Relaxed surfaces of Y4TaN5 (I4)

Miller indices refer to the conventional cell with roughly a = 7.5 Å, c = 4.9 Å. A slab's termination, or an adsorbate's site, needn't be the most stable one. Unless it was free, the lattice is the bulk crystal's, which may come from another functional.

A (001) slab (15 N, 3 Ta and 12 Y atoms), relaxed in RPBE with the first 10 atoms held:
30
Lattice="7.5712 0 0 0 7.5712 0 0 0 20.6748" pbc="T T F"
N 3.786 3.786 10.109
N 2.097 0.702 10.38
Y 4.559 1.502 10.361
N 6.869 2.097 10.38
Y 1.502 3.012 10.361
Y 6.069 4.559 10.361
N 0.702 5.474 10.38
Y 3.012 6.069 10.361
N 5.474 6.869 10.38
Ta 0 0 10.566
N 4.493 1.691 7.926
N 1.691 3.078 7.926
N 5.88 4.493 7.926
N 3.078 5.88 7.926
N 0 0 8.008
Y 2.259 0.79 7.958
Y 6.781 2.259 7.958
Y 0.79 5.313 7.958
Y 5.313 6.781 7.958
Ta 3.786 3.786 8.162
Ta 3.786 3.786 12.354
N 0 0 12.586
Y 2.317 0.849 12.772
N 4.484 1.702 12.753
Y 6.723 2.317 12.772
N 1.702 3.088 12.753
N 5.869 4.484 12.753
Y 0.849 5.255 12.772
N 3.088 5.869 12.753
Y 5.255 6.723 12.772

A (001) slab (15 N, 3 Ta and 12 Y atoms), relaxed in RPBE with the first 19 atoms held:
30
Lattice="7.5712 0 0 0 7.5712 0 0 0 20.6748" pbc="T T F"
Y 2.259 0.79 6.708
N 4.493 1.691 6.676
Y 6.781 2.259 6.708
N 1.691 3.078 6.676
N 5.88 4.493 6.676
Y 0.79 5.313 6.708
N 3.078 5.88 6.676
Y 5.313 6.781 6.708
N 0 0 6.758
Ta 3.786 3.786 6.912
N 3.786 3.786 8.859
N 2.097 0.702 9.13
Y 4.559 1.502 9.111
N 6.869 2.097 9.13
Y 1.502 3.012 9.111
Y 6.069 4.559 9.111
N 0.702 5.474 9.13
Y 3.012 6.069 9.111
N 5.474 6.869 9.13
Ta 0 0 9.198
Ta 3.786 3.786 11.104
N 0 0 11.292
Y 2.299 0.834 11.501
N 4.484 1.702 11.495
Y 6.737 2.299 11.501
N 1.702 3.087 11.495
N 5.869 4.484 11.495
Y 0.834 5.272 11.501
N 3.087 5.869 11.495
Y 5.272 6.737 11.501

A (001) slab (15 N, 3 Ta and 12 Y atoms), relaxed in RPBE with the first 19 atoms held:
30
Lattice="7.5712 0 0 0 7.5712 0 0 0 20.6748" pbc="T T F"
Y 2.317 0.849 6.653
N 4.484 1.702 6.672
Y 6.723 2.317 6.653
N 1.702 3.088 6.672
N 5.869 4.484 6.672
Y 0.849 5.255 6.653
N 3.088 5.869 6.672
Y 5.255 6.723 6.653
N 0 0 6.839
Ta 3.786 3.786 7.071
Ta 0 0 8.859
N 2.097 0.702 9.045
N 6.869 2.097 9.045
N 0.702 5.474 9.045
N 5.474 6.869 9.045
Y 4.559 1.502 9.063
Y 1.502 3.012 9.063
Y 6.069 4.559 9.063
Y 3.012 6.069 9.063
N 3.786 3.786 9.13
Ta 3.786 3.786 11.165
N 0 0 11.399
Y 2.26 0.8 11.454
N 4.488 1.696 11.466
Y 6.771 2.26 11.454
N 1.696 3.083 11.466
N 5.875 4.488 11.466
Y 0.8 5.311 11.454
N 3.083 5.875 11.466
Y 5.311 6.771 11.454

A (001) slab with N added as an adsorbate (16 N, 3 Ta and 12 Y atoms), relaxed in RPBE with the first 19 atoms held:
31
Lattice="7.5712 0 0 0 7.5712 0 0 0 20.6748" pbc="T T F"
Y 2.259 0.79 6.708
N 4.493 1.691 6.676
Y 6.781 2.259 6.708
N 1.691 3.078 6.676
N 5.88 4.493 6.676
Y 0.79 5.313 6.708
N 3.078 5.88 6.676
Y 5.313 6.781 6.708
N 0 0 6.758
Ta 3.786 3.786 6.912
N 3.786 3.786 8.859
N 2.097 0.702 9.13
Y 4.559 1.502 9.111
N 6.869 2.097 9.13
Y 1.502 3.012 9.111
Y 6.069 4.559 9.111
N 0.702 5.474 9.13
Y 3.012 6.069 9.111
N 5.474 6.869 9.13
Ta 0 0 9.21
Ta 3.786 3.786 11.089
N 0 0 11.151
N 4.465 1.696 11.492
N 1.696 3.106 11.492
N 5.875 4.465 11.492
N 3.106 5.875 11.492
Y 2.282 0.849 11.577
Y 6.723 2.282 11.577
Y 0.849 5.289 11.577
Y 5.289 6.723 11.577
N 0 0 12.532

A (001) slab with N added as an adsorbate (16 N, 3 Ta and 12 Y atoms), relaxed in RPBE with the first 19 atoms held:
31
Lattice="7.5712 0 0 0 7.5712 0 0 0 20.6748" pbc="T T F"
Y 2.317 0.849 6.653
N 4.484 1.702 6.672
Y 6.723 2.317 6.653
N 1.702 3.088 6.672
N 5.869 4.484 6.672
Y 0.849 5.255 6.653
N 3.088 5.869 6.672
Y 5.255 6.723 6.653
N 0 0 6.839
Ta 3.786 3.786 7.071
Ta 0 0 8.859
N 2.097 0.702 9.045
N 6.869 2.097 9.045
N 0.702 5.474 9.045
N 5.474 6.869 9.045
Y 4.559 1.502 9.063
Y 1.502 3.012 9.063
Y 6.069 4.559 9.063
Y 3.012 6.069 9.063
N 3.786 3.786 9.147
N 0.002 0 10.986
Ta 3.789 3.785 11.17
Y 2.236 0.808 11.53
N 4.47 1.693 11.465
Y 6.765 2.234 11.529
N 1.694 3.103 11.464
N 5.877 4.467 11.465
Y 0.81 5.337 11.53
N 3.105 5.877 11.465
Y 5.338 6.764 11.529
N 0.002 0 12.426

A (001) slab with N added as an adsorbate (16 N, 3 Ta and 12 Y atoms), relaxed in RPBE with the first 19 atoms held:
31
Lattice="7.5712 0 0 0 7.5712 0 0 0 20.6748" pbc="T T F"
Y 2.259 0.79 6.708
N 4.493 1.691 6.676
Y 6.781 2.259 6.708
N 1.691 3.078 6.676
N 5.88 4.493 6.676
Y 0.79 5.313 6.708
N 3.078 5.88 6.676
Y 5.313 6.781 6.708
N 0 0 6.758
Ta 3.786 3.786 6.912
N 3.786 3.786 8.859
N 2.097 0.702 9.13
Y 4.559 1.502 9.111
N 6.869 2.097 9.13
Y 1.502 3.012 9.111
Y 6.069 4.559 9.111
N 0.702 5.474 9.13
Y 3.012 6.069 9.111
N 5.474 6.869 9.13
Ta 0 0 9.2
N 0 0 11.286
N 4.513 1.59 11.469
N 1.59 3.059 11.469
N 5.981 4.513 11.469
N 3.059 5.981 11.469
Y 2.3 0.816 11.563
Y 6.756 2.3 11.563
Y 0.816 5.271 11.563
Y 5.271 6.756 11.563
Ta 3.786 3.786 11.888
N 3.786 3.786 13.636

A (130) slab (20 N, 4 Ta and 16 Y atoms), relaxed in RPBE:
40
Lattice="4.9179 0 0 2.4589 11.9712 0 0 0 22.8482" pbc="T T F"
Y 2.446 2.436 7.849
N 2.465 4.796 7.78
N 4.894 7.503 7.827
N 4.899 11.652 7.801
Y 4.908 4.765 7.865
Y 2.477 7.222 7.899
N 2.164 9.576 7.94
Y 2.459 11.937 7.856
N 4.893 2.389 8.005
Ta 5.135 9.567 8.136
N 4.941 0.165 10.138
N 2.269 2.402 10.119
N 4.98 9.566 10.139
Y 2.46 0.036 10.239
Ta 5.072 2.404 10.189
N 4.935 4.647 10.164
Y 2.456 4.802 10.238
Y 4.92 7.136 10.294
N 2.497 7.189 10.312
Y 2.495 9.558 10.318
Y 0.035 0.02 12.53
N 4.957 2.388 12.537
Y 2.461 2.442 12.554
Y 4.915 4.775 12.611
Y 4.919 9.541 12.609
N 2.521 0.011 12.709
N 2.476 4.93 12.684
Ta 2.613 7.172 12.658
N 4.727 7.175 12.729
N 2.481 9.412 12.71
Ta 2.676 0.01 14.712
N 2.433 7.188 14.843
N 4.623 0 14.909
Y 4.936 2.355 14.949
N 2.434 2.073 15.022
Y 2.449 4.813 14.983
Y 4.905 7.142 14.999
Y 2.459 9.611 14.991
N 4.9 9.894 15.047
N 4.925 4.781 15.068

A (130) slab with N added as an adsorbate (41 N, 8 Ta and 32 Y atoms), relaxed in RPBE with the first 40 atoms held:
81
Lattice="9.8358 0 0 2.4589 11.9712 0 0 0 22.8482" pbc="T T F"
N 2.465 4.796 6.53
N 7.383 4.796 6.53
Y 2.446 2.436 6.599
Y 7.364 2.436 6.599
Y 4.908 4.765 6.615
Y 9.826 4.765 6.615
Y 2.477 7.222 6.649
Y 7.395 7.222 6.649
N 4.894 7.503 6.577
N 9.812 7.503 6.577
N 4.899 11.652 6.551
N 9.817 11.652 6.551
Y 2.459 11.937 6.606
Y 7.377 11.937 6.606
N 2.164 9.576 6.69
N 7.082 9.576 6.69
N 4.893 2.389 6.755
N 9.811 2.389 6.755
Ta 5.135 9.567 6.886
Ta 10.053 9.567 6.886
N 4.941 0.165 8.888
N 9.859 0.165 8.888
N 2.269 2.402 8.869
Ta 5.072 2.404 8.939
N 7.186 2.402 8.869
Ta 9.99 2.404 8.939
N 4.935 4.647 8.914
N 9.853 4.647 8.914
N 4.98 9.566 8.889
N 9.898 9.566 8.889
Y 2.46 0.036 8.989
Y 7.378 0.036 8.989
Y 2.456 4.802 8.988
Y 7.374 4.802 8.988
Y 4.92 7.136 9.044
Y 9.837 7.136 9.044
N 2.497 7.189 9.062
N 7.415 7.189 9.062
Y 2.495 9.558 9.068
Y 7.412 9.558 9.068
N 4.918 2.397 11.041
N 9.843 2.405 11.243
Y 4.931 0.046 11.327
Y 9.815 0.02 11.298
Y 2.458 2.435 11.334
N 2.437 0.031 11.435
Y 7.374 2.388 11.381
Y 4.925 4.738 11.422
Y 9.85 4.782 11.378
N 7.391 4.995 11.435
Ta 2.64 7.168 11.433
N 2.5 9.385 11.447
Y 4.927 9.541 11.362
Y 9.856 9.567 11.381
N 7.382 0.005 11.527
N 2.506 4.897 11.46
N 4.713 7.157 11.473
Ta 7.566 7.201 11.453
N 9.63 7.186 11.482
N 7.405 9.452 11.478
Ta 2.458 0.061 13.434
N 4.382 0.006 13.548
N 2.465 7.151 13.548
N 7.379 7.254 13.542
N 7.469 2.518 13.626
Ta 10.122 11.781 13.742
N 2.34 2.097 13.751
Y 9.797 2.382 13.767
Y 2.509 4.731 13.774
Y 7.363 4.799 13.76
N 9.905 4.819 13.813
Y 4.945 7.168 13.765
Y 9.869 7.175 13.763
Y 2.555 9.569 13.756
Y 7.358 9.732 13.817
N 9.959 9.706 13.757
N 4.92 9.784 13.772
N 12.185 11.939 13.759
N 4.959 4.862 13.851
Y 5.329 1.926 14.351
N 6.61 0.343 15.193

A (130) slab with N added as an adsorbate (41 N, 8 Ta and 32 Y atoms), relaxed in RPBE with the first 40 atoms held:
81
Lattice="9.8358 0 0 2.4589 11.9712 0 0 0 22.8482" pbc="T T F"
N 2.465 4.796 6.53
N 7.383 4.796 6.53
Y 2.446 2.436 6.599
Y 7.364 2.436 6.599
Y 4.908 4.765 6.615
Y 9.826 4.765 6.615
Y 2.477 7.222 6.649
Y 7.395 7.222 6.649
N 4.894 7.503 6.577
N 9.812 7.503 6.577
N 4.899 11.652 6.551
N 9.817 11.652 6.551
Y 2.459 11.937 6.606
Y 7.377 11.937 6.606
N 2.164 9.576 6.69
N 7.082 9.576 6.69
N 4.893 2.389 6.755
N 9.811 2.389 6.755
Ta 5.135 9.567 6.886
Ta 10.053 9.567 6.886
N 4.941 0.165 8.888
N 9.859 0.165 8.888
N 2.269 2.402 8.869
Ta 5.072 2.404 8.939
N 7.186 2.402 8.869
Ta 9.99 2.404 8.939
N 4.935 4.647 8.914
N 9.853 4.647 8.914
N 4.98 9.566 8.889
N 9.898 9.566 8.889
Y 2.46 0.036 8.989
Y 7.378 0.036 8.989
Y 2.456 4.802 8.988
Y 7.374 4.802 8.988
Y 4.92 7.136 9.044
Y 9.837 7.136 9.044
N 2.497 7.189 9.062
N 7.415 7.189 9.062
Y 2.495 9.558 9.068
Y 7.412 9.558 9.068
N 9.824 2.39 11.035
N 4.941 2.407 11.237
Y 4.979 0.025 11.294
Y 9.841 0.035 11.329
Y 2.471 2.44 11.337
N 2.538 0.022 11.44
Y 7.405 2.4 11.373
Y 9.858 4.746 11.418
Y 4.881 4.806 11.38
N 7.408 4.99 11.42
Ta 2.414 7.182 11.434
Ta 7.67 7.176 11.442
N 7.386 9.392 11.438
Y 4.912 9.515 11.368
Y 9.871 9.565 11.376
N 7.426 0.016 11.534
N 2.456 4.866 11.465
N 4.622 7.179 11.461
N 9.779 7.164 11.474
N 2.474 9.473 11.482
Ta 2.482 0.055 13.433
N 0.56 0.006 13.545
N 7.372 7.204 13.503
N 7.296 2.524 13.613
N 2.439 7.205 13.615
N 2.598 2.102 13.748
Y 7.404 4.813 13.749
Y 4.812 7.153 13.718
Y 7.308 9.562 13.744
Ta 9.586 11.792 13.739
Y 4.984 2.388 13.762
Y 2.394 4.716 13.785
N 4.883 4.822 13.793
Y 9.881 7.182 13.783
Y 2.476 9.735 13.82
N 9.776 9.722 13.763
N 4.959 9.805 13.755
N 7.521 11.941 13.751
N 9.843 4.835 13.869
Y 9.459 1.95 14.33
N 8.174 0.374 15.185

A (130) slab (40 N, 8 Ta and 32 Y atoms), relaxed in RPBE with the first 40 atoms held:
80
Lattice="9.8358 0 0 2.4589 11.9712 0 0 0 22.8482" pbc="T T F"
N 2.465 4.796 6.53
N 7.383 4.796 6.53
Y 2.446 2.436 6.599
Y 7.364 2.436 6.599
Y 4.908 4.765 6.615
Y 9.826 4.765 6.615
Y 2.477 7.222 6.649
Y 7.395 7.222 6.649
N 4.894 7.503 6.577
N 9.812 7.503 6.577
N 4.899 11.652 6.551
N 9.817 11.652 6.551
Y 2.459 11.937 6.606
Y 7.377 11.937 6.606
N 2.164 9.576 6.69
N 7.082 9.576 6.69
N 4.893 2.389 6.755
N 9.811 2.389 6.755
Ta 5.135 9.567 6.886
Ta 10.053 9.567 6.886
N 4.941 0.165 8.888
N 9.859 0.165 8.888
N 2.269 2.402 8.869
Ta 5.072 2.404 8.939
N 7.186 2.402 8.869
Ta 9.99 2.404 8.939
N 4.935 4.647 8.914
N 9.853 4.647 8.914
N 4.98 9.566 8.889
N 9.898 9.566 8.889
Y 2.46 0.036 8.989
Y 7.378 0.036 8.989
Y 2.456 4.802 8.988
Y 7.374 4.802 8.988
Y 4.92 7.136 9.044
Y 9.837 7.136 9.044
N 2.497 7.189 9.062
N 7.415 7.189 9.062
Y 2.495 9.558 9.068
Y 7.412 9.558 9.068
Y 0.009 0.009 11.285
Y 4.923 0.022 11.275
Y 2.479 2.446 11.305
N 4.951 2.398 11.291
Y 7.401 2.447 11.307
N 9.865 2.378 11.287
Y 4.924 4.8 11.362
Y 9.871 4.775 11.362
N 2.487 4.904 11.437
N 7.419 4.935 11.435
Ta 2.33 7.165 11.415
N 4.747 7.177 11.449
Ta 7.703 7.167 11.423
Y 4.946 9.511 11.356
Y 9.88 9.548 11.36
N 2.459 0.003 11.458
N 7.369 0.021 11.458
N 9.878 7.169 11.46
N 2.478 9.44 11.463
N 7.407 9.41 11.453
Ta 2.299 0 13.46
Ta 7.182 0.007 13.462
N 2.491 7.191 13.647
N 7.405 7.19 13.592
Y 4.94 2.363 13.703
Y 9.863 2.352 13.702
Y 2.476 4.808 13.744
Y 7.414 4.837 13.732
Y 4.912 7.147 13.688
Y 2.475 9.615 13.746
Y 7.408 9.593 13.732
N 2.817 11.97 13.658
N 7.697 11.97 13.654
N 2.536 2.074 13.768
N 7.44 2.063 13.771
N 4.955 4.781 13.795
N 9.876 4.761 13.837
Y 9.893 7.134 13.76
N 4.996 9.899 13.783
N 9.907 9.911 13.809

A (001) slab (25 N, 5 Ta and 20 Y atoms), relaxed in r2SCAN with the first 10 atoms held:
50
Lattice="7.5038 0 0 0 7.5038 0 0 0 25.4531" pbc="T T F"
N 0 0 12.511
Y 2.261 0.76 12.752
N 4.448 1.674 12.768
Y 6.743 2.261 12.752
N 1.674 3.056 12.768
N 5.83 4.448 12.768
Y 0.76 5.243 12.752
N 3.056 5.83 12.768
Y 5.243 6.743 12.752
Ta 3.752 3.752 12.942
Y 2.257 0.803 7.978
N 4.443 1.711 7.992
Y 6.701 2.257 7.978
N 1.711 3.061 7.992
N 5.792 4.443 7.992
Y 0.803 5.247 7.978
N 3.061 5.792 7.992
Y 5.247 6.701 7.978
N 0 0 8.14
Ta 3.752 3.752 8.239
N 3.752 3.752 10.2
N 2.124 0.716 10.298
N 6.788 2.124 10.298
N 0.716 5.38 10.298
N 5.38 6.788 10.298
Ta 0 0 10.35
Y 4.504 1.479 10.384
Y 1.479 3 10.384
Y 6.025 4.504 10.384
Y 3 6.025 10.384
Y 4.514 1.48 15.137
Y 1.48 2.99 15.137
N 3.752 3.752 15.103
Y 6.024 4.514 15.137
Y 2.99 6.024 15.137
N 2.084 0.71 15.234
N 6.794 2.084 15.234
N 0.71 5.42 15.234
N 5.42 6.794 15.234
Ta 0 0 15.349
Ta 3.752 3.752 17.176
N 0 0 17.309
N 4.436 1.696 17.519
N 1.696 3.068 17.519
N 5.808 4.436 17.519
N 3.068 5.808 17.519
Y 2.292 0.838 17.581
Y 6.666 2.292 17.581
Y 0.838 5.212 17.581
Y 5.212 6.666 17.581

A (101) slab (15 N, 3 Ta and 12 Y atoms), relaxed in r2SCAN with the first 10 atoms held:
30
Lattice="5.8362 0 0 1.0122 5.7477 0 0 0 26.9233" pbc="T T F"
Y 2.955 4.427 11.73
N 4.942 3.239 12.24
Y 0.965 1.803 12.546
N 3.035 0.362 12.991
Ta 5.758 4.832 13.516
N 1.777 3.677 13.748
Y 3.86 2.247 14.167
N 5.707 0.8 14.499
Y 2.882 5.371 14.983
N 4.925 4.134 15.194
Y 4.119 0.399 7.701
N 1.127 5.06 8.334
Y 2.808 3.548 8.444
N 5.058 1.948 8.992
Ta 0.862 0.782 9.454
N 3.877 5.281 9.576
Y 5.844 3.915 10.067
N 1.941 2.581 10.411
Y 3.872 1.3 10.929
N 0.073 0.056 11.201
Y 0.905 2.708 15.784
N 2.855 1.456 16.371
Y 4.788 0.099 16.702
N 1.919 4.411 17.171
N 5.566 2.022 17.747
Ta 3.614 3.082 17.691
Y 1.977 0.466 18.334
N 4.643 4.708 18.351
Y 0.648 3.531 19.003
N 2.663 2.448 19.167

A (110) slab (15 N, 3 Ta and 12 Y atoms), relaxed in r2SCAN with the first 14 atoms held:
30
Lattice="4.8609 0 0 2.4305 5.306 0 0 0 30.3179" pbc="T T F"
Y 2.429 4.245 11.881
N 4.875 4.329 12.056
N 2.445 1.961 13.04
Y 4.859 2.137 12.956
Ta 2.619 0 14.017
N 4.618 0 14.017
N 4.875 3.345 14.995
Y 2.429 3.169 15.078
N 2.445 0.977 15.978
Y 4.859 1.061 16.154
Y 4.859 4.245 17.187
N 2.445 4.329 17.362
N 4.875 1.961 18.346
Y 2.429 2.137 18.262
Y 2.438 2.042 7.635
N 4.786 1.752 7.818
N 2.135 0.121 8.755
Ta 0.185 0.142 8.874
N 2.46 3.277 9.611
Y 4.875 3.253 9.639
N 4.872 1.018 10.73
Y 2.442 1.09 10.877
Ta 0.183 0.011 19.279
N 2.199 0.012 19.333
N 2.45 3.341 20.396
Y 4.852 3.158 20.479
N 4.829 0.903 21.178
Y 2.424 1.04 21.381
Y 2.405 4.402 22.445
N 4.904 4.424 22.414

A (100) slab (15 N, 3 Ta and 12 Y atoms), relaxed in r2SCAN with the first 10 atoms held:
30
Lattice="4.8609 0 0 0 7.5038 0 0 0 25.8254" pbc="T T F"
Y 2.429 1.491 11.402
N 0.014 1.674 11.467
Ta 0.189 3.752 12.162
N 2.188 3.752 12.162
N 0.014 5.83 12.858
Y 2.429 6.013 12.923
Y 4.859 0.76 13.653
N 2.445 0.696 13.836
N 0.014 3.056 14.24
Y 2.429 2.991 14.423
Y 0.016 5.479 7.649
N 2.323 5.746 7.741
N 4.579 7.477 8.495
Ta 2.603 7.456 8.702
N 2.412 1.996 9.106
Y 0.005 2.18 9.153
Y 2.419 4.412 9.77
N 0.035 4.478 9.83
N 2.467 6.757 10.565
Y 0.014 6.687 10.713
Y 4.858 5.263 15.113
N 2.446 5.353 15.237
N 4.647 0.024 16.055
Ta 2.601 0.075 16.056
N 2.463 2.106 16.566
Y 0.009 2.323 16.594
Y 2.426 4.488 17.369
N 0.019 4.555 17.445
N 2.414 6.735 17.838
Y 0.001 6.632 18.153

A (112) slab (25 N, 5 Ta and 20 Y atoms), relaxed in r2SCAN with the first 19 atoms held:
50
Lattice="5.8362 0 0 0 10.612 0 0 0 26.2611" pbc="T T F"
Y 0.965 2.137 11.104
N 0.883 7.267 11.083
N 1.777 4.329 11.493
Y 1.943 9.551 11.552
Y 2.882 6.367 11.982
N 3.035 0.977 12.069
Y 3.86 3.169 12.43
N 3.929 8.651 12.479
N 4.925 5.306 12.653
Ta 4.745 0 13.045
N 5.707 1.961 13.293
Y 5.789 7.443 13.314
N 0.765 9.635 13.703
Y 0.931 4.245 13.762
Y 1.87 1.061 14.192
N 2.023 6.283 14.279
Y 2.848 8.475 14.64
N 2.917 3.345 14.689
N 3.913 0 14.862
N 5.353 1.103 7.876
Y 0.229 3.135 8.061
N 0.226 8.794 8.276
Ta 0.827 10.542 8.719
N 0.94 5.285 8.828
Y 1.815 7.438 8.83
N 1.954 2.185 8.997
N 2.735 9.616 9.396
Y 3.849 1.038 9.535
Y 2.901 4.306 9.456
N 3.991 6.279 9.933
Y 4.776 8.464 10.087
N 4.942 3.342 10.158
N 0.027 10.605 10.539
Ta 5.796 5.355 10.579
Ta 3.798 5.322 15.234
Y 4.824 2.146 15.481
N 4.736 7.276 15.557
N 5.616 4.348 15.983
Y 0.009 9.513 15.969
Y 0.943 6.371 16.431
N 0.99 0.957 16.55
Ta 2.998 0.019 16.827
Y 1.885 3.113 16.846
N 2.006 8.61 16.782
N 3.011 5.285 17.037
N 3.8 1.971 17.618
Y 3.715 7.623 17.76
N 4.452 9.738 17.903
Y 4.636 4.169 18.14
Y 5.522 0.901 18.524
